Relaxed structures from a DFT study of H at the coincidence interface of Mo(110) with O-terminated α-quartz SiO2(0001)

They can include metastable forms and reference structures, such as a clean host or a free molecule. Learned potentials proposed many of the starting structures, and made any amorphous part.

A periodic cell (HMo101O72Si30), relaxed in r2SCAN with the first 35 atoms held:
204
Lattice="-5.4572 7.7176 0 -11.8239 -5.1451 0 0.0711 -0.8247 23.7967" pbc="T T T"
Mo -11.497 -1.322 0.016
Mo -6.066 6.372 0.036
Mo -10.755 -3.882 0.142
Mo -14.227 -1.244 0.085
Mo -3.311 -1.147 0.101
Mo -9.755 1.146 0.109
Mo -10.728 4.047 0.104
Mo -8.928 -1.288 0.152
Mo -15.163 1.236 0.177
Mo -4.249 1.394 0.173
Mo -5.194 3.97 0.153
Si -12.531 -2.792 21.05
Si -7.523 -2.19 21.165
Si -2.848 -1.933 21.163
Si -14.877 1.474 21.179
Si -10.098 1.715 21.177
Si -5.642 1.717 21.191
O -11.284 -2.181 21.86
O -13.486 1.748 22.001
O -7.02 1.66 22.048
O -8.462 -3.113 22.134
O -4.182 -2.129 22.053
O -1.855 1.932 22.136
O -6.837 -1.115 22.19
O -10.925 0.724 22.181
O -9.459 2.805 22.216
O -1.784 -1.354 22.317
O -4.506 1.902 22.337
O -16.039 1.476 22.351
Mo -13.236 3.101 23.634
Mo -7.103 0.399 23.694
Mo -1.542 0.508 23.728
Mo -12.432 0.595 23.664
Mo -7.851 2.904 23.659
Mo -5.852 -2.061 23.792
Mo -11.585 2.619 2.143
Mo -11.581 -5.105 2.208
Mo -9.724 -2.565 2.226
Mo -13.322 0.014 2.229
Mo -10.666 0.045 2.244
Mo -7.889 -0.005 2.249
Mo -5.203 0.036 2.209
Mo -14.247 2.586 2.2
Mo -8.795 2.592 2.157
Mo -6.12 2.617 2.205
Mo -3.338 2.594 2.225
Mo -9.715 5.157 2.215
Mo -7.018 5.182 2.21
Mo -12.468 -2.543 2.256
Mo -7.019 -2.511 2.251
Mo -2.427 0.028 2.283
Mo -4.253 5.175 2.264
Mo -9.743 1.32 4.441
Mo -10.622 3.879 4.439
Mo -7.915 3.88 4.45
Mo -10.63 -3.838 4.472
Mo -14.267 -1.253 4.479
Mo -11.543 -1.277 4.479
Mo -6.08 -1.273 4.451
Mo -3.366 -1.256 4.464
Mo -8.834 -1.244 4.464
Mo -15.182 1.318 4.458
Mo -12.446 1.318 4.462
Mo -7.007 1.313 4.451
Mo -4.271 1.311 4.471
Mo -1.541 1.313 4.464
Mo -13.353 3.883 4.452
Mo -5.183 3.874 4.463
Mo -6.086 6.443 4.476
Mo -11.544 -5.101 6.682
Mo -9.725 -2.551 6.695
Mo -7.001 -2.55 6.671
Mo -12.45 -2.543 6.697
Mo -13.361 0.011 6.681
Mo -10.645 0.028 6.7
Mo -7.911 0.018 6.669
Mo -5.177 0.032 6.677
Mo -2.435 0.026 6.696
Mo -14.276 2.598 6.684
Mo -11.552 2.599 6.687
Mo -8.823 2.603 6.684
Mo -6.092 2.604 6.679
Mo -3.356 2.596 6.692
Mo -9.724 5.164 6.688
Mo -6.995 5.172 6.684
Mo -4.262 5.167 6.691
Mo -10.618 -3.811 8.923
Mo -14.285 -1.277 8.935
Mo -6.077 -1.286 8.896
Mo -3.365 -1.256 8.916
Mo -8.864 -1.232 8.909
Mo -15.181 1.315 8.895
Mo -12.461 1.311 8.879
Mo -9.723 1.303 8.924
Mo -7.018 1.333 8.89
Mo -4.219 1.277 8.894
Mo -13.376 3.877 8.941
Mo -5.165 3.897 8.925
Mo -6.078 6.461 8.871
Mo -11.567 -1.264 9.015
Mo -1.52 1.324 8.999
Mo -10.621 3.877 8.959
Mo -7.93 3.892 8.961
Mo -5.206 0.021 10.944
Mo -11.554 2.465 10.938
Mo -6.987 5.319 10.926
Mo -11.487 -5.118 11.026
Mo -7.885 0.013 10.957
Mo -13.419 0.073 11.045
Mo -5.957 2.449 11.035
Mo -7.13 -2.408 11.088
Mo -14.239 2.588 11.142
Mo -4.293 5.197 11.126
Mo -9.581 -2.477 11.226
Mo -10.814 -0.016 11.205
Mo -2.259 0.07 11.164
Mo -3.518 2.534 11.205
Mo -8.721 2.778 11.29
Mo -9.84 4.97 11.297
O -10.197 -4.112 12.515
O -14.701 -0.963 12.501
O -4.138 -0.838 12.496
O -8.928 0.826 12.555
H -9.241 3.904 12.641
O -12.734 2.713 12.703
O -7.102 2.793 12.742
O -5.799 5.06 12.675
O -5.987 -2.76 12.816
O -0.63 0.116 12.839
O -2.963 1.36 12.823
O -10.16 -1.358 12.876
O -12.435 -0.009 12.854
Si -13.575 -0.762 13.722
Si -9.311 -0.254 13.733
Si -3.683 0.188 13.692
Si -12.006 3.73 13.739
Si -6.424 3.951 13.671
Si -11.166 -4.704 13.762
O -13.045 -2.153 14.295
O -15.752 1.774 14.3
O -8.022 -0.875 14.486
O -5.245 3.251 14.523
O -4.918 0.668 14.607
O -10.822 3.001 14.573
O -2.634 -0.555 14.656
O -7.48 4.594 14.698
O -7.643 -3.445 14.805
O -10.227 0.446 14.852
O -14.179 -0.049 15.03
O -11.494 -3.916 15.134
Si -5.377 1.951 15.471
Si -7.821 -2.047 15.593
Si -15.21 1.037 15.624
Si -10.547 1.815 15.638
Si -8.045 5.828 15.556
Si -12.506 -2.773 15.675
O -4.057 -2.305 16.046
O -6.884 1.725 15.976
O -4.641 5.522 16.398
O -9.118 -2.139 16.52
O -6.546 -1.766 16.523
O -11.852 1.554 16.522
O -11.689 -1.744 16.616
O -1.9 1.824 16.586
O -9.333 2.191 16.631
O -14.415 1.963 16.688
O -4.477 2.224 16.759
O -7.137 6.172 16.837
Si -5.116 -1.99 17.212
Si -7.872 1.899 17.238
Si -10.352 -1.892 17.513
Si -13.049 1.827 17.549
Si -5.684 6.057 17.513
Si -3.098 2.32 17.56
O -4.716 -0.62 17.962
O -11.554 -5.386 18.054
O -14.735 -1.314 18.087
O -7.809 0.544 18.126
O -7.46 3.147 18.177
O -10.551 4.501 18.266
O -10.137 -0.55 18.39
O -12.796 3.205 18.362
O -10.434 -3.123 18.533
O -13.104 0.616 18.61
O -3.231 1.367 18.849
O -5.787 5.075 18.777
Si -10.956 -4.464 19.225
Si -8.789 -0.164 19.208
Si -13.922 -0.593 19.284
Si -4.088 0.072 19.268
Si -11.527 3.672 19.255
Si -6.689 3.893 19.381
O -8.206 -1.509 19.87
O -10.864 2.365 19.916
O -12.975 -1.693 19.956
O -3.012 -0.882 19.976
O -15.19 2.573 20.039
O -5.655 2.94 20.152
O -12.14 -4.152 20.269
O -5.291 0.411 20.299
O -14.871 0.027 20.443
O -8.979 0.837 20.437
O -6.4 -3.124 20.515
O -7.748 4.434 20.477

A periodic cell (HMo101O72Si30), relaxed in r2SCAN with the first 35 atoms held:
204
Lattice="-5.4572 7.7176 0 -11.8239 -5.1451 0 0.0711 -0.8247 23.7967" pbc="T T T"
Mo -11.497 -1.322 0.016
Mo -6.066 6.372 0.036
Mo -10.755 -3.882 0.142
Mo -14.227 -1.244 0.085
Mo -3.311 -1.147 0.101
Mo -9.755 1.146 0.109
Mo -10.728 4.047 0.104
Mo -8.928 -1.288 0.152
Mo -15.163 1.236 0.177
Mo -4.249 1.394 0.173
Mo -5.194 3.97 0.153
Si -12.531 -2.792 21.05
Si -7.523 -2.19 21.165
Si -2.848 -1.933 21.163
Si -14.877 1.474 21.179
Si -10.098 1.715 21.177
Si -5.642 1.717 21.191
O -11.284 -2.181 21.86
O -13.486 1.748 22.001
O -7.02 1.66 22.048
O -8.462 -3.113 22.134
O -4.182 -2.129 22.053
O -1.855 1.932 22.136
O -6.837 -1.115 22.19
O -10.925 0.724 22.181
O -9.459 2.805 22.216
O -1.784 -1.354 22.317
O -4.506 1.902 22.337
O -16.039 1.476 22.351
Mo -13.236 3.101 23.634
Mo -7.103 0.399 23.694
Mo -1.542 0.508 23.728
Mo -12.432 0.595 23.664
Mo -7.851 2.904 23.659
Mo -5.852 -2.061 23.792
Mo -11.585 2.618 2.144
Mo -11.58 -5.106 2.209
Mo -9.723 -2.567 2.227
Mo -13.32 0.014 2.23
Mo -10.665 0.043 2.245
Mo -7.889 -0.007 2.249
Mo -5.202 0.036 2.209
Mo -14.248 2.585 2.201
Mo -8.794 2.59 2.157
Mo -6.119 2.614 2.204
Mo -3.338 2.593 2.225
Mo -9.714 5.156 2.215
Mo -7.018 5.18 2.211
Mo -12.468 -2.544 2.256
Mo -7.02 -2.513 2.252
Mo -2.426 0.027 2.283
Mo -4.252 5.173 2.264
Mo -9.739 1.317 4.441
Mo -10.621 3.874 4.436
Mo -7.913 3.876 4.447
Mo -10.629 -3.842 4.473
Mo -14.267 -1.256 4.481
Mo -11.541 -1.281 4.48
Mo -6.079 -1.277 4.451
Mo -3.366 -1.258 4.462
Mo -8.833 -1.247 4.467
Mo -15.18 1.315 4.46
Mo -12.447 1.316 4.462
Mo -7.004 1.308 4.454
Mo -4.27 1.308 4.473
Mo -1.542 1.312 4.464
Mo -13.353 3.881 4.454
Mo -5.181 3.871 4.463
Mo -6.084 6.44 4.475
Mo -11.544 -5.104 6.683
Mo -9.723 -2.555 6.699
Mo -6.999 -2.554 6.673
Mo -12.45 -2.546 6.698
Mo -13.359 0.007 6.684
Mo -10.644 0.025 6.699
Mo -7.905 0.011 6.673
Mo -5.177 0.027 6.679
Mo -2.433 0.021 6.694
Mo -14.276 2.592 6.687
Mo -11.55 2.592 6.689
Mo -8.816 2.597 6.684
Mo -6.089 2.596 6.681
Mo -3.354 2.593 6.692
Mo -9.726 5.157 6.685
Mo -6.993 5.167 6.678
Mo -4.262 5.162 6.696
Mo -10.624 -3.818 8.926
Mo -14.284 -1.281 8.938
Mo -6.073 -1.293 8.911
Mo -3.357 -1.277 8.904
Mo -8.87 -1.244 8.9
Mo -15.181 1.308 8.898
Mo -12.454 1.304 8.883
Mo -9.712 1.302 8.926
Mo -7.009 1.326 8.904
Mo -4.214 1.276 8.897
Mo -13.375 3.87 8.948
Mo -10.626 3.867 8.935
Mo -7.924 3.887 8.948
Mo -5.172 3.9 8.926
Mo -6.084 6.454 8.877
Mo -11.564 -1.269 9.018
Mo -1.517 1.32 8.996
Mo -5.156 0.018 10.931
Mo -11.537 2.467 10.946
Mo -7.006 5.31 10.939
Mo -11.487 -5.126 11.019
Mo -7.913 -0.011 10.993
Mo -13.424 0.075 11.049
Mo -7.127 -2.403 11.095
Mo -5.962 2.444 11.071
Mo -14.253 2.578 11.134
Mo -4.306 5.185 11.127
Mo -9.588 -2.465 11.229
Mo -10.797 -0.007 11.226
Mo -2.285 0.066 11.171
Mo -3.539 2.536 11.214
Mo -8.831 2.788 11.255
Mo -9.798 4.97 11.275
H -6.463 0.731 12.054
O -10.2 -4.112 12.502
O -14.702 -0.954 12.5
O -4.045 -0.861 12.5
O -8.997 0.82 12.583
O -12.726 2.751 12.681
O -7.231 2.936 12.698
O -5.802 5.111 12.696
O -5.898 -2.773 12.808
O -0.639 0.136 12.827
O -2.969 1.378 12.834
O -10.184 -1.384 12.899
O -12.44 0.011 12.863
Si -13.581 -0.75 13.726
Si -3.671 0.194 13.701
Si -11.948 3.727 13.724
Si -6.463 4.001 13.665
Si -11.173 -4.695 13.752
Si -9.335 -0.281 13.755
O -13.047 -2.14 14.299
O -15.753 1.788 14.293
O -8.024 -0.896 14.479
O -10.763 2.954 14.521
O -5.3 3.227 14.472
O -4.931 0.653 14.595
O -2.625 -0.509 14.701
O -7.49 4.639 14.722
O -7.561 -3.451 14.814
O -10.23 0.4 14.903
O -14.198 -0.045 15.033
O -11.5 -3.91 15.125
Si -5.394 1.944 15.446
Si -7.809 -2.059 15.593
Si -15.227 1.046 15.621
Si -10.538 1.801 15.639
Si -8.059 5.863 15.586
Si -12.508 -2.768 15.674
O -4.08 -2.282 16.041
O -6.893 1.714 15.972
O -4.673 5.538 16.38
O -9.123 -2.187 16.492
O -11.868 1.595 16.497
O -11.685 -1.745 16.617
O -6.566 -1.74 16.553
O -1.898 1.83 16.588
O -9.337 2.185 16.643
O -14.432 1.961 16.695
O -4.472 2.246 16.715
O -7.164 6.182 16.882
Si -5.129 -1.98 17.221
Si -7.869 1.903 17.241
Si -10.341 -1.903 17.5
Si -13.057 1.833 17.543
Si -3.107 2.329 17.545
Si -5.693 6.066 17.521
O -4.717 -0.618 17.971
O -11.551 -5.379 18.055
O -14.743 -1.307 18.079
O -7.792 0.558 18.142
O -7.45 3.161 18.163
O -10.56 4.5 18.263
O -10.11 -0.552 18.36
O -12.806 3.203 18.37
O -10.428 -3.118 18.539
O -13.093 0.608 18.592
O -3.252 1.379 18.834
O -5.773 5.078 18.783
Si -10.953 -4.46 19.227
Si -8.78 -0.164 19.205
Si -13.919 -0.593 19.275
Si -4.087 0.077 19.273
Si -11.532 3.67 19.256
Si -6.685 3.898 19.377
O -8.201 -1.51 19.867
O -10.862 2.365 19.913
O -12.978 -1.697 19.951
O -3.007 -0.869 19.985
O -15.189 2.576 20.042
O -5.659 2.938 20.15
O -12.14 -4.152 20.269
O -5.291 0.41 20.304
O -14.865 0.032 20.434
O -8.985 0.83 20.437
O -6.4 -3.127 20.518
O -7.751 4.438 20.468

A periodic cell (HMo101O72Si30), relaxed in r2SCAN with the first 35 atoms held:
204
Lattice="-5.4572 7.7176 0 -11.8239 -5.1451 0 0.0711 -0.8247 23.7967" pbc="T T T"
Mo -11.497 -1.322 0.016
Mo -6.066 6.372 0.036
Mo -10.755 -3.882 0.142
Mo -14.227 -1.244 0.085
Mo -3.311 -1.147 0.101
Mo -9.755 1.146 0.109
Mo -10.728 4.047 0.104
Mo -8.928 -1.288 0.152
Mo -15.163 1.236 0.177
Mo -4.249 1.394 0.173
Mo -5.194 3.97 0.153
Si -12.531 -2.792 21.05
Si -7.523 -2.19 21.165
Si -2.848 -1.933 21.163
Si -14.877 1.474 21.179
Si -10.098 1.715 21.177
Si -5.642 1.717 21.191
O -11.284 -2.181 21.86
O -13.486 1.748 22.001
O -7.02 1.66 22.048
O -8.462 -3.113 22.134
O -4.182 -2.129 22.053
O -1.855 1.932 22.136
O -6.837 -1.115 22.19
O -10.925 0.724 22.181
O -9.459 2.805 22.216
O -1.784 -1.354 22.317
O -4.506 1.902 22.337
O -16.039 1.476 22.351
Mo -13.236 3.101 23.634
Mo -7.103 0.399 23.694
Mo -1.542 0.508 23.728
Mo -12.432 0.595 23.664
Mo -7.851 2.904 23.659
Mo -5.852 -2.061 23.792
Mo -11.586 2.621 2.143
Mo -11.582 -5.104 2.208
Mo -9.724 -2.565 2.226
Mo -13.322 0.015 2.229
Mo -10.666 0.046 2.244
Mo -7.89 -0.004 2.249
Mo -5.203 0.039 2.208
Mo -14.248 2.588 2.2
Mo -8.795 2.594 2.156
Mo -6.119 2.618 2.206
Mo -3.339 2.595 2.225
Mo -9.715 5.159 2.215
Mo -7.019 5.183 2.211
Mo -12.468 -2.541 2.256
Mo -7.02 -2.509 2.251
Mo -2.427 0.03 2.283
Mo -4.252 5.177 2.263
Mo -9.742 1.324 4.439
Mo -10.623 3.882 4.436
Mo -7.915 3.884 4.447
Mo -10.63 -3.836 4.473
Mo -11.542 -1.275 4.478
Mo -6.081 -1.269 4.453
Mo -3.368 -1.253 4.464
Mo -14.268 -1.25 4.479
Mo -8.834 -1.241 4.465
Mo -15.183 1.32 4.459
Mo -12.447 1.322 4.46
Mo -7.007 1.315 4.45
Mo -4.271 1.314 4.473
Mo -1.543 1.317 4.464
Mo -13.355 3.886 4.451
Mo -5.184 3.877 4.464
Mo -6.085 6.446 4.475
Mo -11.546 -5.098 6.684
Mo -12.451 -2.539 6.697
Mo -9.726 -2.547 6.693
Mo -7.002 -2.544 6.672
Mo -13.36 0.014 6.681
Mo -10.646 0.032 6.696
Mo -7.911 0.024 6.669
Mo -5.183 0.039 6.68
Mo -2.434 0.028 6.694
Mo -14.275 2.602 6.686
Mo -11.554 2.604 6.682
Mo -8.82 2.609 6.68
Mo -6.093 2.607 6.68
Mo -3.356 2.602 6.694
Mo -9.729 5.169 6.688
Mo -6.996 5.178 6.684
Mo -4.261 5.172 6.693
Mo -10.619 -3.808 8.922
Mo -14.28 -1.269 8.938
Mo -6.082 -1.277 8.908
Mo -3.373 -1.254 8.916
Mo -8.869 -1.232 8.909
Mo -15.18 1.318 8.896
Mo -12.454 1.316 8.882
Mo -9.727 1.323 8.913
Mo -7.018 1.338 8.904
Mo -4.21 1.291 8.882
Mo -13.371 3.876 8.94
Mo -10.625 3.881 8.943
Mo -7.924 3.9 8.939
Mo -5.168 3.904 8.933
Mo -6.085 6.466 8.876
Mo -11.568 -1.259 9.011
Mo -1.52 1.33 8.999
Mo -7.938 0.015 10.945
Mo -11.538 2.475 10.942
Mo -7.01 5.318 10.936
Mo -11.479 -5.121 11.021
Mo -5.162 0.042 10.966
Mo -13.421 0.081 11.042
Mo -5.96 2.444 11.04
Mo -7.131 -2.402 11.121
Mo -14.227 2.597 11.14
Mo -4.279 5.204 11.12
Mo -9.563 -2.479 11.237
Mo -10.783 -0.01 11.215
Mo -2.276 0.067 11.18
Mo -3.515 2.525 11.207
Mo -8.778 2.775 11.274
Mo -9.749 4.946 11.27
H -6.598 -0.673 12.046
O -10.203 -4.123 12.511
O -14.697 -0.962 12.495
O -4.05 -0.852 12.511
O -9.004 0.831 12.572
O -12.72 2.685 12.717
O -7.181 2.821 12.725
O -5.803 5.045 12.655
O -5.864 -2.858 12.787
O -12.423 -0.025 12.842
O -0.639 0.105 12.829
O -2.954 1.379 12.843
O -10.161 -1.386 12.89
Si -13.568 -0.766 13.715
Si -9.317 -0.278 13.746
Si -3.659 0.198 13.71
Si -11.942 3.683 13.733
Si -6.459 3.954 13.654
Si -11.175 -4.715 13.756
O -13.043 -2.154 14.297
O -15.764 1.761 14.294
O -8.009 -0.892 14.477
O -10.755 2.936 14.548
O -5.286 3.241 14.5
O -4.923 0.662 14.597
O -2.619 -0.516 14.707
O -7.505 4.624 14.672
O -7.551 -3.451 14.803
O -10.217 0.386 14.902
O -14.172 -0.044 15.02
O -11.502 -3.929 15.127
Si -5.384 1.946 15.459
Si -7.795 -2.06 15.586
Si -15.208 1.034 15.618
Si -8.047 5.841 15.568
Si -12.502 -2.778 15.674
Si -10.527 1.777 15.654
O -4.064 -2.297 16.043
O -6.884 1.713 15.979
O -4.634 5.517 16.399
O -9.108 -2.191 16.489
O -6.549 -1.747 16.544
O -11.853 1.562 16.517
O -11.673 -1.754 16.608
O -1.892 1.826 16.593
O -14.413 1.964 16.68
O -9.328 2.166 16.657
O -4.467 2.238 16.732
O -7.134 6.144 16.853
Si -5.115 -1.984 17.219
Si -7.858 1.895 17.251
Si -10.329 -1.909 17.493
Si -13.049 1.83 17.545
Si -5.674 6.052 17.518
Si -3.098 2.326 17.553
O -11.551 -5.383 18.049
O -4.705 -0.616 17.963
O -14.734 -1.309 18.083
O -7.776 0.55 18.15
O -7.444 3.157 18.169
O -10.548 4.504 18.268
O -10.102 -0.555 18.351
O -12.795 3.207 18.36
O -10.421 -3.124 18.531
O -13.102 0.618 18.606
O -3.241 1.378 18.844
O -5.769 5.078 18.789
Si -10.952 -4.462 19.221
Si -8.778 -0.167 19.204
Si -13.92 -0.592 19.282
Si -4.084 0.077 19.273
Si -11.527 3.673 19.255
Si -6.681 3.899 19.382
O -8.205 -1.514 19.869
O -10.862 2.366 19.914
O -12.974 -1.692 19.956
O -3.007 -0.873 19.982
O -15.19 2.572 20.038
O -5.654 2.94 20.154
O -12.139 -4.149 20.262
O -5.291 0.411 20.301
O -14.869 0.028 20.441
O -8.987 0.829 20.435
O -6.4 -3.125 20.516
O -7.748 4.437 20.471

A periodic cell (HMo101O72Si30), relaxed in r2SCAN with the first 35 atoms held:
204
Lattice="-5.4572 7.7176 0 -11.8239 -5.1451 0 0.0711 -0.8247 23.7967" pbc="T T T"
Mo -11.497 -1.322 0.016
Mo -6.066 6.372 0.036
Mo -10.755 -3.882 0.142
Mo -14.227 -1.244 0.085
Mo -3.311 -1.147 0.101
Mo -9.755 1.146 0.109
Mo -10.728 4.047 0.104
Mo -8.928 -1.288 0.152
Mo -15.163 1.236 0.177
Mo -4.249 1.394 0.173
Mo -5.194 3.97 0.153
Si -12.531 -2.792 21.05
Si -7.523 -2.19 21.165
Si -2.848 -1.933 21.163
Si -14.877 1.474 21.179
Si -10.098 1.715 21.177
Si -5.642 1.717 21.191
O -11.284 -2.181 21.86
O -13.486 1.748 22.001
O -7.02 1.66 22.048
O -8.462 -3.113 22.134
O -4.182 -2.129 22.053
O -1.855 1.932 22.136
O -6.837 -1.115 22.19
O -10.925 0.724 22.181
O -9.459 2.805 22.216
O -1.784 -1.354 22.317
O -4.506 1.902 22.337
O -16.039 1.476 22.351
Mo -13.236 3.101 23.634
Mo -7.103 0.399 23.694
Mo -1.542 0.508 23.728
Mo -12.432 0.595 23.664
Mo -7.851 2.904 23.659
Mo -5.852 -2.061 23.792
Mo -11.585 2.62 2.143
Mo -11.58 -5.106 2.209
Mo -9.723 -2.566 2.227
Mo -13.321 0.014 2.231
Mo -10.666 0.044 2.244
Mo -7.889 -0.005 2.248
Mo -5.203 0.037 2.209
Mo -14.248 2.586 2.201
Mo -8.794 2.592 2.157
Mo -6.12 2.616 2.205
Mo -3.339 2.594 2.226
Mo -9.714 5.158 2.215
Mo -7.018 5.181 2.211
Mo -12.468 -2.543 2.255
Mo -7.019 -2.511 2.251
Mo -2.427 0.028 2.283
Mo -4.252 5.175 2.264
Mo -9.741 1.321 4.439
Mo -10.622 3.877 4.437
Mo -7.913 3.881 4.447
Mo -10.629 -3.84 4.473
Mo -14.268 -1.254 4.481
Mo -11.541 -1.278 4.48
Mo -6.081 -1.274 4.452
Mo -3.368 -1.256 4.464
Mo -8.832 -1.246 4.465
Mo -15.182 1.317 4.46
Mo -12.447 1.315 4.462
Mo -7.007 1.312 4.45
Mo -4.272 1.311 4.473
Mo -1.543 1.314 4.464
Mo -13.352 3.88 4.453
Mo -5.183 3.874 4.466
Mo -6.085 6.444 4.477
Mo -11.544 -5.104 6.683
Mo -9.722 -2.554 6.692
Mo -7 -2.55 6.675
Mo -12.451 -2.546 6.693
Mo -13.362 0.01 6.681
Mo -10.641 0.024 6.697
Mo -7.911 0.019 6.671
Mo -5.181 0.033 6.681
Mo -2.435 0.026 6.697
Mo -14.273 2.593 6.688
Mo -11.549 2.595 6.69
Mo -8.818 2.604 6.681
Mo -6.094 2.603 6.682
Mo -3.359 2.595 6.695
Mo -9.726 5.162 6.685
Mo -6.996 5.174 6.686
Mo -4.262 5.166 6.695
Mo -10.616 -3.82 8.921
Mo -14.298 -1.281 8.933
Mo -6.076 -1.285 8.904
Mo -3.373 -1.261 8.912
Mo -8.858 -1.239 8.915
Mo -15.18 1.311 8.898
Mo -12.448 1.305 8.887
Mo -9.72 1.314 8.93
Mo -7.017 1.333 8.899
Mo -4.226 1.279 8.902
Mo -13.373 3.874 8.948
Mo -10.625 3.877 8.939
Mo -7.926 3.899 8.948
Mo -5.173 3.896 8.939
Mo -6.08 6.458 8.88
Mo -11.555 -1.28 8.973
Mo -1.523 1.32 9
H -12.037 -1.318 10.841
Mo -11.539 2.489 10.931
Mo -7.011 5.326 10.941
Mo -11.489 -5.126 11.029
Mo -7.89 0.002 10.958
Mo -5.209 0.032 10.953
Mo -7.124 -2.4 11.112
Mo -13.448 0.097 11.07
Mo -5.977 2.435 11.054
Mo -14.238 2.58 11.148
Mo -4.282 5.199 11.142
Mo -9.574 -2.482 11.239
Mo -2.271 0.072 11.164
Mo -3.532 2.54 11.219
Mo -8.812 2.769 11.25
Mo -10.783 -0.057 11.287
Mo -9.787 4.967 11.271
O -10.196 -4.124 12.517
O -14.701 -0.97 12.522
O -4.103 -0.837 12.496
O -9.019 0.8 12.542
O -12.721 2.76 12.687
O -7.215 2.838 12.722
O -5.817 5.048 12.669
O -5.883 -2.779 12.811
O -0.631 0.104 12.844
O -2.957 1.371 12.833
O -10.179 -1.39 12.925
O -12.471 0.105 12.926
Si -13.579 -0.738 13.746
Si -3.677 0.197 13.697
Si -11.937 3.725 13.729
Si -6.48 3.955 13.66
Si -11.166 -4.716 13.765
Si -9.313 -0.281 13.757
O -12.996 -2.128 14.274
O -15.742 1.767 14.303
O -7.993 -0.893 14.463
O -10.751 2.951 14.523
O -5.303 3.235 14.495
O -4.928 0.666 14.601
O -2.637 -0.533 14.681
O -7.517 4.615 14.694
O -7.542 -3.447 14.823
O -10.189 0.41 14.91
O -11.504 -3.931 15.136
O -14.229 -0.1 15.074
Si -5.4 1.947 15.461
Si -7.797 -2.051 15.591
Si -15.234 1.024 15.639
Si -10.531 1.802 15.644
Si -8.071 5.841 15.568
Si -12.504 -2.769 15.662
O -4.093 -2.294 16.034
O -6.904 1.712 15.973
O -4.686 5.532 16.396
O -9.124 -2.171 16.473
O -11.87 1.58 16.486
O -11.687 -1.757 16.621
O -6.567 -1.727 16.566
O -1.921 1.846 16.552
O -14.433 1.947 16.702
O -9.344 2.195 16.663
O -4.494 2.245 16.742
O -7.176 6.161 16.865
Si -5.126 -1.976 17.224
Si -7.873 1.905 17.248
Si -10.336 -1.907 17.495
Si -13.051 1.824 17.541
Si -3.11 2.335 17.541
Si -5.713 6.069 17.524
O -11.576 -5.37 18.048
O -4.701 -0.613 17.963
O -14.742 -1.304 18.08
O -7.794 0.558 18.146
O -7.445 3.161 18.167
O -10.556 4.509 18.27
O -10.11 -0.559 18.36
O -12.795 3.199 18.359
O -10.411 -3.13 18.527
O -13.084 0.606 18.597
O -3.229 1.377 18.829
O -5.79 5.093 18.796
Si -10.954 -4.462 19.22
Si -8.782 -0.167 19.206
Si -13.916 -0.593 19.277
Si -4.076 0.082 19.269
Si -11.529 3.67 19.255
Si -6.687 3.9 19.384
O -12.975 -1.698 19.95
O -8.198 -1.512 19.866
O -10.857 2.365 19.911
O -3.002 -0.87 19.983
O -15.193 2.566 20.032
O -5.657 2.943 20.154
O -12.134 -4.149 20.267
O -5.283 0.416 20.296
O -14.861 0.03 20.438
O -8.987 0.825 20.44
O -6.404 -3.133 20.519
O -7.758 4.432 20.474
